Relaxed structures from a DFT study of the gas-phase protolysis WOCl4 + CH3OH → WO(CH3O)Cl3 + HCl

They can include metastable forms and fragments. Learned potentials proposed many of the starting structures.

A free molecule (1 C, 3 Cl, 3 H, 2 O and 1 W atoms, singlet), relaxed in ωB97X-D3(BJ):
10
pbc="F F F"
W -0.387 -0.622 1.083
C 0.781 0.824 -1.303
H 1.79 1.185 -1.55
H 0.452 0.085 -2.052
H 0.074 1.67 -1.277
O 0.819 0.211 -0.03
Cl -2.419 -1.445 1.771
Cl -1.305 1.463 1.423
Cl -0.391 -2.35 -0.44
O 0.586 -1.021 2.376
